Relaxed structures from a DFT study of the B20 CoSi(001) / 7 atomic planes of N-terminated rock-salt TiN(111) / B20 CoSi(001) junction

They can include metastable forms and reference structures, such as a clean host or a free molecule. Learned potentials proposed many of the starting structures, and made any amorphous part.

The stack (Co100N48Si100Ti36, net moment 9.8 μB), relaxed in r2SCAN under constraints:
284
Lattice="6.1268 0 0 -3.0634 15.5127 0 0 0 44" pbc="T T F"
Co 4.593 0.258 6.5
Co 1.529 3.361 6.5
Co 4.593 6.463 6.5
Co 1.529 9.566 6.5
Co -1.534 12.669 6.5
Si 3.638 2.454 6.55
Si 0.574 5.556 6.55
Si 3.638 8.659 6.55
Si 0.574 11.761 6.55
Si -2.489 14.864 6.55
Co 2.17 0.901 7.418
Si -0.002 1.873 7.373
Co 5.233 4.003 7.418
Si 3.061 4.975 7.373
Co 2.17 7.106 7.418
Si -0.002 8.078 7.373
Co -0.894 10.209 7.418
Si 3.061 11.18 7.373
Co 2.17 13.311 7.418
Si -0.002 14.283 7.373
Co 3.066 3.1 8.7
Co 0.002 6.203 8.7
Co 3.066 9.305 8.7
Co 0.002 12.408 8.7
Co -3.061 15.511 8.7
Si 4.021 0.905 8.75
Si 0.958 4.007 8.75
Si 4.021 7.11 8.75
Si 0.958 10.213 8.75
Si -2.106 13.315 8.75
Si 1.534 1.486 9.572
Co 5.489 2.458 9.617
Si 4.597 4.589 9.572
Co 2.425 5.56 9.617
Si 1.534 7.691 9.572
Co -0.638 8.663 9.617
Si -1.53 10.794 9.572
Co 2.425 11.765 9.617
Si 1.534 13.896 9.572
Co -0.638 14.868 9.617
Co 4.588 0.236 10.917
Si 3.634 2.425 10.934
Co 1.514 3.352 10.89
Si 0.574 5.553 10.943
Co 4.601 6.471 10.899
Co 1.532 9.579 10.927
Co -1.542 12.655 10.926
Si 3.642 8.675 10.973
Si 0.58 11.763 10.997
Si -2.492 14.833 10.98
Si 3.071 4.979 11.743
Co 2.166 0.88 11.808
Si -0.006 1.854 11.778
Co 5.236 3.983 11.81
Co 2.187 7.109 11.836
Si 0.015 8.101 11.774
Si 3.057 11.187 11.799
Si -0.004 14.268 11.807
Co -0.892 10.22 11.87
Co 2.186 13.28 11.88
Co 3.087 3.121 13.012
Si 0.962 4 13.114
Co 0.043 6.225 13.069
Si 4.047 7.111 13.129
Co 3.083 9.374 13.139
Co 0.003 12.43 13.135
Co 3.057 15.504 13.115
Si 4.003 0.917 13.172
Si 0.965 10.287 13.26
Si -2.136 13.26 13.284
Si 1.569 1.455 13.97
Co 5.458 2.46 14.009
Si 4.591 4.555 13.974
Co 2.452 5.539 13.99
Si 1.569 7.671 14.009
Co -0.614 8.632 13.985
Si -1.502 10.795 14.079
Si 1.515 13.864 14.076
Co -0.67 14.847 14.078
Co 2.365 11.781 14.432
Co 1.612 3.3 15.137
Co 4.582 0.305 15.242
Co 4.658 6.456 15.22
Si 0.625 5.52 15.314
Co 1.563 9.503 15.297
Si 3.658 8.604 15.354
Si -2.555 14.937 15.375
Co -1.49 12.603 15.468
Si 3.759 2.36 16.079
Co 5.266 4.055 16.135
Si 0.602 11.748 16.052
Si 0.09 1.972 16.181
Si 3.029 4.762 16.208
Si 0.137 7.871 16.192
Co -0.818 9.952 16.154
Si -0.042 14.281 16.215
Co 2.341 6.98 16.318
Co 2.086 0.874 16.381
Si 3.228 10.828 16.554
Co 2.155 13.567 16.559
N 0.806 7.252 17.746
N -2.384 12.21 17.73
N 0.745 1.816 17.831
N 0.856 12.254 17.815
N -0.708 14.824 17.793
N 3.764 1.909 17.867
N 2.376 4.534 17.87
N -0.72 4.557 17.944
N 3.772 7.147 17.86
N 2.393 9.846 17.871
N -0.743 9.733 17.998
N 2.314 14.838 17.973
Ti 0.793 3.697 18.783
Ti -0.812 6.297 18.812
Ti 5.343 1.001 18.949
Ti 3.886 3.669 18.854
Ti 2.322 6.304 18.906
Ti 0.816 8.949 18.938
Ti 3.859 8.872 18.893
Ti -0.74 11.457 18.854
Ti -2.309 13.978 18.875
Ti 2.311 1.064 19.005
Ti 0.804 14.001 18.967
Ti 2.302 11.442 19.076
N 0.791 5.405 20.121
N 3.849 5.417 20.14
N 0.773 0.186 20.186
N 3.835 0.204 20.203
N 2.31 2.817 20.153
N 5.388 2.791 20.155
N -0.74 7.982 20.151
N 2.315 8.005 20.152
N 0.781 10.601 20.206
N 3.863 10.586 20.209
N -0.76 13.147 20.189
N 2.324 13.16 20.22
Ti 2.322 4.503 21.346
Ti -0.74 4.559 21.347
Ti -0.739 9.759 21.348
Ti 3.858 1.942 21.383
Ti 0.776 1.959 21.367
Ti 0.787 7.128 21.362
Ti 3.835 7.126 21.373
Ti 2.319 9.657 21.44
Ti -2.263 12.3 21.413
Ti 0.789 12.292 21.431
Ti -0.756 14.908 21.41
Ti 2.305 14.863 21.419
N 2.318 1.095 22.597
N 5.36 1.119 22.594
N 0.791 3.7 22.554
N 3.849 3.714 22.574
N -0.751 6.255 22.556
N 2.33 6.268 22.587
N 0.798 8.818 22.587
N 3.839 8.831 22.584
N -0.745 11.418 22.63
N 2.31 11.445 22.64
N -2.284 14.002 22.632
N 0.776 14.015 22.655
Ti -0.731 7.98 23.69
Ti 2.316 2.837 23.779
Ti 5.399 2.9 23.811
Ti 0.76 5.41 23.805
Ti 0.742 10.478 23.844
Ti 0.719 0.228 23.901
Ti 3.806 0.215 23.938
Ti 3.884 5.445 23.885
Ti 3.828 10.551 23.877
Ti -0.764 13.127 23.865
Ti 2.304 7.96 23.967
Ti 2.367 13.122 24.022
N 0.827 1.989 24.828
N -0.752 4.572 24.792
N 2.299 9.686 24.784
N 2.264 14.895 24.828
N -0.822 9.589 24.944
N -2.186 12.268 24.905
N -0.824 14.904 24.883
N 3.883 2.091 24.962
N 2.272 4.559 24.971
N 0.723 7.124 24.981
N 3.978 7.196 25.043
N 0.798 12.162 25.07
Co -0.61 5.865 26.195
Si 4.431 8.574 26.197
Co 2.576 3.093 26.451
Si 1.607 5.128 26.545
Co -0.813 12.414 26.463
Si 0.827 1.637 26.597
Si 4.56 1.923 26.61
Co 2.401 9.419 26.624
Si 1.472 11.534 26.608
Si -1.463 14.636 26.552
Co 2.477 15.338 26.643
Si 0.888 7.706 26.741
Si 4.004 4.683 27.438
Co 3.028 6.784 27.361
Co -0.063 9.814 27.375
Si 3.856 10.955 27.423
Co 0.035 3.652 27.512
Si 0.801 14.031 27.476
Co 2.964 0.613 27.627
Co 2.99 13.049 27.593
Co 0.817 5.996 28.568
Co 3.924 8.98 28.644
Co 3.94 2.805 28.716
Si -1.239 6.865 28.65
Co 0.79 12.109 28.729
Si 4.891 0.606 28.803
Si 1.833 3.656 28.772
Si 1.762 9.896 28.776
Si -1.284 13.04 28.805
Co -2.23 15.236 28.806
Si 2.355 7.415 29.515
Si -0.675 4.312 29.582
Co 3.248 5.28 29.627
Si -0.718 10.495 29.567
Si 2.323 1.218 29.652
Co 0.161 2.168 29.739
Co 0.155 8.372 29.662
Co 3.215 11.457 29.674
Si 2.335 13.609 29.656
Co 0.163 14.586 29.712
Co -0.68 6.183 30.875
Co 2.355 9.262 30.92
Co -0.714 12.369 30.947
Si 4.446 2.184 31.008
Co 2.357 3.098 30.959
Si 1.415 5.296 30.962
Si 4.448 8.369 30.962
Si 1.382 11.46 30.998
Si -1.677 14.574 31.015
Co 2.353 15.492 30.967
Si 0.83 1.606 31.841
Si 3.895 4.709 31.8
Co 3.003 6.829 31.838
Si 0.829 7.789 31.798
Si 3.884 10.888 31.808
Si 0.815 13.997 31.831
Co 2.993 0.624 31.872
Co -0.061 3.762 31.851
Co -0.077 9.915 31.858
Co 2.981 13.024 31.871
Si 4.84 0.624 33.204
Co 3.885 2.82 33.154
Si 1.777 3.727 33.204
Co 0.822 5.922 33.154
Si -1.287 6.829 33.204
Co 3.885 9.025 33.154
Si 1.777 9.932 33.204
Co 0.822 12.127 33.154
Si -1.287 13.034 33.204
Co -2.242 15.23 33.154
Si 2.353 1.205 34.026
Si -0.71 4.308 34.026
Si 2.353 7.41 34.026
Si -0.71 10.513 34.026
Si 2.353 13.616 34.026
Co 0.181 2.177 34.071
Co 3.245 5.28 34.071
Co 0.181 8.382 34.071
Co 3.245 11.485 34.071
Co 0.181 14.587 34.071
Si 4.457 2.173 35.404
Co 2.349 3.08 35.354
Si 1.394 5.276 35.404
Co -0.715 6.183 35.354
Si 4.457 8.378 35.404
Co 2.349 9.285 35.354
Si 1.394 11.481 35.404
Co -0.715 12.388 35.354
Si -1.67 14.583 35.404
Co 2.349 15.49 35.354
Si 0.817 1.592 36.226
Si 3.881 4.694 36.226
Si 0.817 7.797 36.226
Si 3.881 10.899 36.226
Si 0.817 14.002 36.226
Co 2.989 0.62 36.271
Co -0.074 3.723 36.271
Co 2.989 6.825 36.271
Co -0.074 9.928 36.271
Co 2.989 13.03 36.271

The stack (Co100N48Si100Ti36, net moment 7.3 μB), relaxed in r2SCAN under constraints:
284
Lattice="6.1268 0 0 -3.0634 15.5127 0 0 0 44" pbc="T T F"
Co 4.593 0.258 6.5
Co 1.529 3.361 6.5
Co 4.593 6.463 6.5
Co 1.529 9.566 6.5
Co -1.534 12.669 6.5
Si 3.638 2.454 6.55
Si 0.574 5.556 6.55
Si 3.638 8.659 6.55
Si 0.574 11.761 6.55
Si -2.489 14.864 6.55
Co 2.17 0.901 7.418
Si -0.002 1.873 7.373
Co 5.233 4.003 7.418
Si 3.061 4.975 7.373
Co 2.17 7.106 7.418
Si -0.002 8.078 7.373
Co -0.894 10.209 7.418
Si 3.061 11.18 7.373
Co 2.17 13.311 7.418
Si -0.002 14.283 7.373
Co 3.066 3.1 8.7
Co 0.002 6.203 8.7
Co 3.066 9.305 8.7
Co 0.002 12.408 8.7
Co -3.061 15.511 8.7
Si 4.021 0.905 8.75
Si 0.958 4.007 8.75
Si 4.021 7.11 8.75
Si 0.958 10.213 8.75
Si -2.106 13.315 8.75
Si 1.534 1.486 9.572
Co 5.489 2.458 9.617
Si 4.597 4.589 9.572
Co 2.425 5.56 9.617
Si 1.534 7.691 9.572
Co -0.638 8.663 9.617
Si -1.53 10.794 9.572
Co 2.425 11.765 9.617
Si 1.534 13.896 9.572
Co -0.638 14.868 9.617
Co 4.589 0.232 10.916
Si 3.637 2.425 10.941
Co 1.527 3.357 10.895
Si 0.573 5.561 10.939
Co 4.595 6.471 10.9
Co 1.531 9.588 10.929
Co -1.54 12.651 10.93
Si 3.642 8.678 10.973
Si 0.582 11.764 11.003
Si -2.491 14.826 10.978
Co 2.163 0.872 11.803
Si -0.001 1.85 11.761
Co 5.236 3.993 11.806
Si 3.068 4.981 11.754
Co 2.177 7.114 11.818
Si 0.015 8.106 11.768
Si 3.057 11.185 11.802
Si -0.003 14.261 11.808
Co -0.889 10.222 11.886
Co 2.187 13.277 11.885
Co 3.102 3.103 13.042
Si 0.971 4.022 13.088
Co 0.032 6.24 13.067
Si 4.029 7.118 13.13
Co 3.083 9.376 13.149
Co 0.007 12.433 13.147
Co 3.056 15.496 13.115
Si 4.004 0.89 13.151
Si 0.97 10.293 13.28
Si -2.136 13.264 13.29
Si 4.596 4.586 13.945
Si 1.544 1.455 13.952
Co 5.469 2.46 13.976
Co 2.448 5.563 13.983
Si 1.578 7.67 14.008
Co -0.614 8.639 13.99
Si -1.51 10.808 14.09
Si 1.525 13.853 14.098
Co -0.669 14.862 14.087
Co 2.363 11.761 14.476
Co 1.548 3.315 15.109
Co 4.583 0.304 15.241
Co 4.652 6.454 15.22
Si 0.609 5.507 15.311
Si 3.662 8.59 15.362
Co 1.55 9.476 15.353
Si -2.535 14.976 15.399
Si 3.67 2.487 15.452
Co -1.485 12.634 15.471
Co 5.228 4.026 16.109
Si 0.589 11.766 16.075
Si 0.066 1.949 16.212
Si 2.986 4.752 16.225
Si 0.118 7.845 16.206
Co -0.828 9.956 16.152
Si -0.044 14.323 16.237
Co 2.325 6.963 16.319
Co 2.244 1.015 16.453
Si 3.252 10.858 16.576
Co 2.162 13.571 16.552
N 0.785 7.216 17.753
N 2.381 9.832 17.832
N -2.387 12.2 17.764
N 0.847 12.236 17.836
N -0.703 14.8 17.826
N 0.737 1.804 17.853
N -0.74 4.499 17.933
N 2.358 4.477 17.877
N 3.76 7.11 17.862
N 3.762 1.816 17.956
N -0.758 9.706 17.999
N 2.31 14.801 18.005
Ti 3.87 3.571 18.819
Ti 0.773 3.665 18.817
Ti -0.834 6.245 18.814
Ti 2.307 6.261 18.899
Ti 3.846 8.832 18.9
Ti 0.8 8.914 18.937
Ti -0.744 11.42 18.871
Ti -2.312 13.952 18.897
Ti 2.32 1.034 19.028
Ti 5.311 0.981 18.953
Ti 0.801 13.965 18.995
Ti 2.291 11.409 19.09
N 0.775 5.367 20.122
N 3.832 5.377 20.142
N -0.755 7.945 20.147
N 2.301 7.968 20.146
N 0.766 0.149 20.217
N 3.826 0.159 20.243
N 2.297 2.777 20.176
N 5.372 2.753 20.17
N 3.848 10.549 20.214
N 0.767 10.563 20.212
N -0.769 13.111 20.213
N 2.317 13.122 20.243
Ti 0.76 1.911 21.394
Ti 3.854 1.91 21.41
Ti -0.753 4.515 21.358
Ti 2.317 4.47 21.35
Ti 0.773 7.09 21.355
Ti 3.82 7.095 21.374
Ti 2.3 9.62 21.442
Ti -0.755 9.718 21.351
Ti 0.777 12.25 21.45
Ti -2.275 12.258 21.424
Ti -0.769 14.866 21.45
Ti 2.3 14.817 21.452
N 2.304 1.056 22.622
N 5.358 1.083 22.629
N 0.777 3.664 22.565
N 3.843 3.681 22.588
N -0.769 6.221 22.556
N 2.315 6.232 22.588
N 0.783 8.78 22.59
N 3.822 8.792 22.587
N -0.758 11.376 22.643
N 2.295 11.402 22.653
N -2.295 13.964 22.657
N 0.765 13.971 22.677
Ti -0.746 7.943 23.695
Ti 2.299 2.801 23.758
Ti 5.383 2.873 23.835
Ti 0.745 5.381 23.804
Ti 0.714 0.205 23.939
Ti 3.862 5.404 23.889
Ti 0.728 10.437 23.859
Ti 3.812 10.51 23.88
Ti -0.78 13.086 23.885
Ti 3.797 0.178 23.956
Ti 2.29 7.922 23.967
Ti 2.354 13.083 24.033
N -0.767 4.537 24.803
N 2.285 9.643 24.795
N 2.251 14.852 24.841
N 0.874 1.976 24.912
N -2.203 12.219 24.919
N -0.84 14.86 24.905
N 3.87 2.045 24.966
N 2.252 4.544 24.972
N 0.702 7.087 24.983
N 3.964 7.156 25.043
N -0.841 9.545 24.953
N 0.779 12.115 25.083
Co -0.651 5.825 26.205
Si 4.405 8.526 26.201
Co 2.467 2.99 26.411
Si 1.564 5.079 26.544
Co -0.844 12.358 26.478
Si 4.507 1.863 26.614
Co 2.373 9.365 26.634
Si 1.442 11.481 26.621
Si -1.495 14.571 26.566
Si 0.765 1.541 26.681
Si 0.859 7.657 26.744
Co 2.436 15.274 26.656
Co 2.987 6.721 27.381
Co -0.095 9.763 27.385
Si 3.823 10.901 27.438
Co -0.01 3.597 27.525
Si 3.966 4.639 27.45
Si 0.762 13.97 27.493
Co 2.925 0.559 27.646
Co 2.954 12.994 27.608
Co 0.777 5.94 28.577
Co 3.885 2.761 28.691
Si -1.276 6.817 28.665
Co 3.889 8.924 28.652
Co 0.752 12.051 28.743
Si 4.844 0.546 28.818
Si 1.777 3.613 28.793
Si 1.727 9.84 28.789
Si -1.322 12.983 28.82
Co -2.272 15.187 28.812
Si 2.313 7.363 29.53
Si -0.724 4.261 29.596
Co 3.2 5.227 29.641
Si -0.757 10.441 29.581
Si 2.276 1.167 29.666
Co 0.107 2.113 29.741
Co 0.118 8.321 29.677
Co 3.177 11.403 29.687
Si 2.293 13.553 29.67
Co 0.118 14.533 29.725
Co -0.725 6.133 30.886
Co 2.313 9.206 30.937
Si 4.403 2.132 31.017
Co 2.315 3.045 30.97
Si 1.368 5.243 30.983
Si 4.408 8.317 30.975
Si 1.342 11.405 31.011
Co -0.755 12.318 30.961
Si -1.72 14.522 31.029
Co 2.312 15.44 30.978
Si 0.784 1.553 31.85
Si 3.855 4.656 31.807
Si 0.785 7.738 31.82
Si 3.843 10.835 31.82
Si 0.773 13.945 31.844
Co 2.95 0.575 31.884
Co -0.112 3.7 31.863
Co 2.962 6.774 31.851
Co -0.12 9.866 31.87
Co 2.939 12.971 31.884
Si 4.797 0.572 33.217
Co 3.842 2.768 33.166
Si 1.734 3.675 33.217
Co 0.779 5.87 33.166
Si -1.33 6.777 33.217
Co 3.842 8.973 33.166
Si 1.734 9.88 33.217
Co 0.779 12.075 33.166
Si -1.33 12.983 33.217
Co -2.285 15.178 33.166
Si 2.31 1.154 34.039
Si -0.753 4.256 34.039
Si 2.31 7.359 34.039
Si -0.753 10.461 34.039
Si 2.31 13.564 34.039
Co 0.138 2.125 34.084
Co 3.202 5.228 34.084
Co 0.138 8.33 34.084
Co 3.202 11.433 34.084
Co 0.138 14.535 34.084
Si 4.414 2.121 35.416
Co 2.306 3.028 35.366
Si 1.35 5.224 35.416
Co -0.758 6.131 35.366
Si 4.414 8.326 35.416
Co 2.306 9.233 35.366
Si 1.35 11.429 35.416
Co -0.758 12.336 35.366
Si -1.713 14.531 35.416
Co 2.306 15.439 35.366
Si 0.774 1.54 36.239
Si 3.837 4.643 36.239
Si 0.774 7.745 36.239
Si 3.837 10.848 36.239
Si 0.774 13.95 36.239
Co 2.946 0.568 36.284
Co -0.117 3.671 36.284
Co 2.946 6.773 36.284
Co -0.117 9.876 36.284
Co 2.946 12.979 36.284

The stack (Co100N48Si100Ti36, net moment 11.9 μB), relaxed in r2SCAN under constraints:
284
Lattice="6.1268 0 0 -3.0634 15.5127 0 0 0 44" pbc="T T F"
Co 4.593 0.258 6.5
Co 1.529 3.361 6.5
Co 4.593 6.463 6.5
Co 1.529 9.566 6.5
Co -1.534 12.669 6.5
Si 3.638 2.454 6.55
Si 0.574 5.556 6.55
Si 3.638 8.659 6.55
Si 0.574 11.761 6.55
Si -2.489 14.864 6.55
Co 2.17 0.901 7.418
Si -0.002 1.873 7.373
Co 5.233 4.003 7.418
Si 3.061 4.975 7.373
Co 2.17 7.106 7.418
Si -0.002 8.078 7.373
Co -0.894 10.209 7.418
Si 3.061 11.18 7.373
Co 2.17 13.311 7.418
Si -0.002 14.283 7.373
Co 3.066 3.1 8.7
Co 0.002 6.203 8.7
Co 3.066 9.305 8.7
Co 0.002 12.408 8.7
Co -3.061 15.511 8.7
Si 4.021 0.905 8.75
Si 0.958 4.007 8.75
Si 4.021 7.11 8.75
Si 0.958 10.213 8.75
Si -2.106 13.315 8.75
Si 1.534 1.486 9.572
Co 5.489 2.458 9.617
Si 4.597 4.589 9.572
Co 2.425 5.56 9.617
Si 1.534 7.691 9.572
Co -0.638 8.663 9.617
Si -1.53 10.794 9.572
Co 2.425 11.765 9.617
Si 1.534 13.896 9.572
Co -0.638 14.868 9.617
Co 4.585 0.232 10.919
Si 3.632 2.427 10.937
Co 1.525 3.359 10.894
Si 0.573 5.565 10.933
Co 4.597 6.474 10.9
Co 1.533 9.589 10.926
Co -1.541 12.652 10.933
Si 3.644 8.676 10.976
Si 0.58 11.765 11
Si -2.493 14.823 10.974
Si 3.066 4.985 11.747
Co 2.162 0.864 11.811
Si -0.001 1.852 11.756
Co 5.235 3.995 11.801
Co 2.179 7.117 11.816
Si 0.017 8.105 11.769
Si 3.058 11.185 11.803
Si -0.003 14.259 11.809
Co -0.888 10.221 11.888
Co 2.189 13.279 11.887
Co 3.103 3.116 13.044
Si 4.006 0.896 13.144
Si 0.97 4.027 13.083
Co 0.025 6.235 13.063
Si 4.029 7.111 13.13
Co 3.085 9.374 13.146
Co 3.063 15.503 13.12
Co 0.009 12.439 13.15
Si 0.97 10.29 13.275
Si -2.131 13.261 13.295
Si 4.608 4.589 13.946
Si 1.549 1.461 13.951
Co 5.471 2.453 13.968
Co 2.453 5.545 13.992
Si 1.574 7.66 14.004
Co -0.618 8.632 13.989
Si -1.507 10.801 14.092
Si 1.536 13.84 14.102
Co -0.673 14.871 14.118
Co 2.37 11.753 14.474
Co 1.553 3.316 15.105
Co 4.586 0.3 15.23
Co 4.655 6.454 15.228
Si 0.607 5.506 15.31
Co 1.549 9.47 15.333
Si 3.677 2.495 15.438
Si 3.656 8.588 15.36
Si -2.54 14.972 15.42
Co -1.481 12.623 15.475
Co 5.238 4.016 16.106
Si 0.594 11.747 16.079
Si 0.077 1.933 16.212
Si 2.993 4.747 16.228
Si 0.126 7.844 16.208
Co -0.826 9.944 16.154
Si -0.032 14.299 16.247
Co 2.329 6.955 16.312
Co 2.288 1.004 16.434
Si 3.248 10.841 16.58
Co 2.172 13.545 16.56
N 0.79 7.209 17.753
N 2.387 9.822 17.848
N -2.384 12.187 17.765
N 0.85 12.223 17.838
N -0.698 14.784 17.827
N 0.736 1.795 17.857
N -0.738 4.486 17.933
N 2.362 4.468 17.877
N 3.764 7.102 17.859
N 3.755 1.799 17.952
N -0.753 9.699 18.001
N 2.312 14.789 18.015
Ti 3.872 3.559 18.818
Ti 0.777 3.653 18.819
Ti -0.83 6.233 18.809
Ti 2.31 6.254 18.899
Ti 3.851 8.824 18.9
Ti 0.804 8.904 18.943
Ti -0.741 11.409 18.885
Ti -2.31 13.941 18.895
Ti 2.321 1.022 19.031
Ti 5.314 0.97 18.951
Ti 0.804 13.955 19.005
Ti 2.293 11.401 19.095
N 0.778 5.359 20.12
N 3.835 5.366 20.14
N -0.751 7.936 20.149
N 2.306 7.958 20.148
N 0.767 0.138 20.22
N 3.828 0.148 20.245
N 5.372 2.743 20.169
N 2.297 2.767 20.176
N 3.853 10.54 20.219
N 0.772 10.554 20.217
N -0.766 13.102 20.219
N 2.322 13.112 20.249
Ti 2.32 4.461 21.348
Ti 0.76 1.905 21.394
Ti 3.852 1.897 21.41
Ti -0.751 4.507 21.358
Ti 0.775 7.079 21.354
Ti 3.825 7.086 21.373
Ti 2.306 9.613 21.444
Ti -0.75 9.708 21.357
Ti -2.27 12.25 21.43
Ti 0.782 12.237 21.459
Ti 2.302 14.808 21.456
Ti -0.767 14.854 21.453
N 2.306 1.047 22.623
N 5.359 1.075 22.63
N 0.779 3.654 22.564
N 3.845 3.672 22.586
N -0.765 6.211 22.554
N 2.319 6.223 22.585
N 0.788 8.771 22.593
N 3.828 8.783 22.59
N -0.753 11.366 22.648
N 2.299 11.393 22.659
N -2.293 13.955 22.662
N 0.767 13.963 22.682
Ti -0.741 7.931 23.695
Ti 2.3 2.793 23.76
Ti 5.385 2.863 23.835
Ti 0.746 5.369 23.798
Ti 0.718 0.196 23.936
Ti 3.866 5.397 23.887
Ti 0.732 10.428 23.868
Ti 3.816 10.502 23.882
Ti -0.777 13.078 23.889
Ti 3.8 0.169 23.965
Ti 2.291 7.914 23.96
Ti 2.358 13.075 24.037
N -0.763 4.532 24.801
N 2.291 9.63 24.794
N 2.254 14.845 24.844
N 0.873 1.969 24.911
N -2.2 12.208 24.922
N -0.838 14.853 24.909
N 3.87 2.041 24.968
N 2.251 4.537 24.973
N 0.712 7.076 24.981
N 3.965 7.138 25.033
N -0.838 9.53 24.964
N 0.782 12.107 25.087
Co -0.664 5.847 26.207
Si 4.399 8.505 26.201
Co 2.466 2.99 26.414
Si 1.572 5.081 26.542
Co -0.842 12.359 26.484
Si 4.507 1.862 26.616
Co 2.372 9.355 26.64
Si 1.445 11.475 26.626
Si -1.497 14.57 26.57
Si 0.763 1.54 26.68
Si 0.869 7.65 26.741
Co 2.433 15.273 26.659
Co 3.002 6.723 27.388
Co -0.105 9.759 27.365
Si 3.822 10.898 27.433
Co -0.015 3.597 27.52
Si 3.963 4.64 27.454
Si 0.761 13.969 27.494
Co 2.924 0.558 27.649
Co 2.953 12.994 27.611
Co 0.781 5.931 28.564
Co 3.885 2.762 28.693
Si -1.268 6.818 28.678
Co 3.886 8.927 28.658
Si 4.844 0.546 28.82
Si 1.776 3.616 28.79
Si 1.716 9.837 28.788
Co 0.761 12.052 28.751
Si -1.32 12.981 28.819
Co -2.271 15.19 28.814
Si 2.306 7.363 29.527
Si -0.722 4.267 29.596
Co 3.201 5.227 29.642
Si -0.753 10.437 29.578
Si 2.277 1.167 29.668
Co 0.107 2.118 29.74
Co 0.12 8.324 29.679
Co 3.176 11.405 29.687
Si 2.296 13.555 29.674
Co 0.117 14.531 29.727
Co -0.735 6.129 30.904
Co 2.314 9.207 30.938
Si 4.401 2.132 31.016
Co 2.312 3.046 30.968
Si 1.363 5.243 30.976
Si 4.408 8.313 30.977
Si 1.346 11.405 31.018
Co -0.752 12.314 30.958
Si -1.72 14.523 31.031
Co 2.309 15.441 30.978
Si 3.852 4.655 31.809
Si 0.782 7.737 31.809
Si 3.845 10.834 31.82
Co 2.949 0.577 31.883
Si 0.783 1.552 31.851
Co -0.109 3.697 31.864
Co 2.953 6.772 31.854
Co -0.12 9.864 31.874
Co 2.941 12.97 31.883
Si 0.773 13.947 31.852
Si 4.797 0.572 33.217
Co 3.842 2.768 33.166
Si 1.734 3.675 33.217
Co 0.779 5.87 33.166
Si -1.33 6.777 33.217
Co 3.842 8.973 33.166
Si 1.734 9.88 33.217
Co 0.779 12.075 33.166
Si -1.33 12.983 33.217
Co -2.285 15.178 33.166
Si 2.31 1.154 34.039
Si -0.753 4.256 34.039
Si 2.31 7.359 34.039
Si -0.753 10.461 34.039
Si 2.31 13.564 34.039
Co 0.138 2.125 34.084
Co 3.202 5.228 34.084
Co 0.138 8.33 34.084
Co 3.202 11.433 34.084
Co 0.138 14.535 34.084
Si 4.414 2.121 35.416
Co 2.306 3.028 35.366
Si 1.35 5.224 35.416
Co -0.758 6.131 35.366
Si 4.414 8.326 35.416
Co 2.306 9.233 35.366
Si 1.35 11.429 35.416
Co -0.758 12.336 35.366
Si -1.713 14.531 35.416
Co 2.306 15.439 35.366
Si 0.774 1.54 36.239
Si 3.837 4.643 36.239
Si 0.774 7.745 36.239
Si 3.837 10.848 36.239
Si 0.774 13.95 36.239
Co 2.946 0.568 36.284
Co -0.117 3.671 36.284
Co 2.946 6.773 36.284
Co -0.117 9.876 36.284
Co 2.946 12.979 36.284
